Relaxed surfaces of Cd2Zn2Te3Se (C2)

Miller indices refer to the conventional cell with roughly a = 13.9 Å, b = 6.3 Å, c = 6.3 Å, beta = 116.6°. A slab's termination, or an adsorbate's site, needn't be the most stable one. Unless it was free, the lattice is the bulk crystal's, which may come from another functional.

A (101) slab (10 Cd, 5 Se, 15 Te and 10 Zn atoms), relaxed in r2SCAN+rVV10:
40
Lattice="6.2231 0 0 0 17.3713 0 0 0 23.3578" pbc="T T F"
Te 1.446 10.729 6.948
Te 1.302 15.399 7.034
Te 1.403 2.447 7.164
Se 1.596 6.636 7.271
Cd 2.646 13.083 7.721
Cd 2.823 0.183 7.874
Zn 2.617 4.59 7.91
Zn 2.675 8.671 7.87
Zn 0.01 15.454 9.313
Zn 0.03 2.223 9.381
Te 4.691 4.365 9.421
Se 4.882 0.158 9.475
Cd 0.121 6.634 9.459
Cd 0.192 10.981 9.452
Te 4.736 13.261 9.522
Te 4.572 8.828 9.595
Te 1.564 15.251 11.468
Cd 3.22 0.161 11.571
Zn 3.099 13.09 11.584
Te 1.399 2.341 11.679
Se 1.731 11.026 11.679
Cd 3.22 4.52 11.787
Zn 3.099 8.963 11.774
Te 1.564 6.802 11.889
Te 4.736 8.792 13.836
Te 4.572 13.225 13.762
Te 4.691 0.317 13.937
Se 4.882 4.524 13.883
Cd 0.192 11.071 13.906
Cd 0.121 15.418 13.899
Zn 0.03 2.459 13.977
Zn 0.01 6.598 14.045
Zn 2.617 0.092 15.447
Cd 2.823 4.498 15.484
Zn 2.675 13.382 15.488
Cd 2.646 8.97 15.637
Se 1.596 15.417 16.087
Te 1.403 2.234 16.194
Te 1.302 6.654 16.324
Te 1.446 11.324 16.41

A (11-1) slab (6 Cd, 3 Se, 9 Te and 6 Zn atoms), relaxed in r2SCAN+rVV10 with the first 8 atoms held:
24
Lattice="7.5146 0 0 -2.4101 7.1621 0 0 0 25.5979" pbc="T T F"
Zn 1.823 0.082 11.597
Te 4.335 0.862 11.587
Cd 4.381 3.655 11.801
Te -0.503 4.624 11.807
Te 0.693 1.049 13.784
Zn 0.771 3.689 13.91
Cd 3.197 7.11 13.912
Se 3.113 4.446 14.011
Te -0.529 4.417 6.96
Te 4.609 0.947 7.173
Zn 4.808 3.414 7.849
Cd -0.217 6.985 7.932
Zn 5.704 0.143 9.412
Cd 0.581 3.574 9.397
Te 3.216 4.641 9.447
Se 0.546 0.9 9.654
Te -0.678 4.478 15.955
Zn 4.299 3.721 16.069
Cd 1.763 0.099 16.247
Te 4.401 1.065 16.199
Cd 0.99 3.299 17.82
Zn 3.648 7.053 17.783
Te 3.398 4.547 18.393
Se 0.607 0.826 18.501

A (30-1) slab (10 Cd, 5 Se, 15 Te and 10 Zn atoms), relaxed in r2SCAN+rVV10:
40
Lattice="6.2231 0 0 0 17.5166 0 0 0 23.2797" pbc="T T F"
Te 1.447 11.201 6.944
Te 1.325 15.348 7.033
Te 1.602 2.163 7.171
Se 1.664 6.633 7.25
Zn 0.283 0.055 7.805
Cd 0.299 4.507 7.825
Cd 0.381 8.81 7.812
Zn 0.155 13.219 7.902
Cd 2.913 11.105 9.336
Cd 2.97 15.292 9.313
Te 4.481 0.155 9.383
Zn 2.837 6.643 9.363
Zn 2.839 2.241 9.483
Te 4.317 4.442 9.487
Te 4.442 8.74 9.541
Se 4.613 13.182 9.521
Cd 6.14 0.109 11.638
Se 1.57 2.223 11.64
Cd 6.14 4.337 11.641
Te 1.401 6.731 11.594
Te 1.229 10.981 11.64
Zn 5.955 13.174 11.59
Zn 5.955 8.789 11.689
Te 1.401 15.232 11.686
Te 4.442 13.223 13.739
Te 4.317 0.004 13.793
Zn 2.839 2.205 13.797
Se 4.613 8.781 13.759
Te 4.481 4.292 13.897
Cd 2.913 10.858 13.943
Zn 2.837 15.32 13.917
Cd 2.97 6.671 13.967
Zn 0.155 8.744 15.378
Zn 0.283 4.392 15.475
Cd 0.381 13.152 15.468
Cd 0.299 17.456 15.455
Se 1.664 15.33 16.03
Te 1.602 2.283 16.109
Te 1.325 6.615 16.247
Te 1.447 10.762 16.336

A (210) slab (10 Cd, 5 Se, 15 Te and 10 Zn atoms), relaxed in r2SCAN+rVV10 with the first 8 atoms held:
40
Lattice="6.2149 0 0 0.102 17.4554 0 0 0 23.3309" pbc="T T F"
Zn 4.568 5.528 11.577
Te 6.215 7.597 11.553
Zn 4.703 1.078 11.665
Te 6.034 3.345 11.665
Te 0.181 12.075 11.663
Cd 4.761 14.352 11.687
Cd 4.612 9.916 11.76
Se 6.266 16.553 11.778
Te 0.051 3.202 6.988
Te 6.302 16.328 7.027
Te 0.304 7.635 7.084
Se 0.205 12.185 7.333
Zn 5.085 1.057 7.78
Cd 4.984 5.48 7.895
Cd 5.23 9.945 7.877
Zn 5.192 14.161 7.856
Cd 1.518 3.41 9.384
Zn 1.563 7.596 9.38
Zn 1.517 12.043 9.363
Te 3.137 14.137 9.405
Te 3.189 1.127 9.515
Te 2.968 9.845 9.47
Cd 1.471 16.423 9.47
Se 3.042 5.609 9.626
Te 3.008 1.088 13.71
Te 3.201 5.597 13.822
Te 2.951 14.274 13.844
Se 3.073 9.999 13.917
Zn 1.593 11.998 13.928
Zn 1.449 16.47 13.858
Cd 1.437 3.419 13.991
Cd 1.489 7.832 13.987
Zn 4.95 9.88 15.403
Cd 5.066 1.352 15.529
Zn 5.15 5.532 15.506
Cd 5.142 14.301 15.526
Te 0.163 11.903 16.123
Se 0.033 3.551 16.218
Te 0.358 16.543 16.24
Te 6.133 7.77 16.306
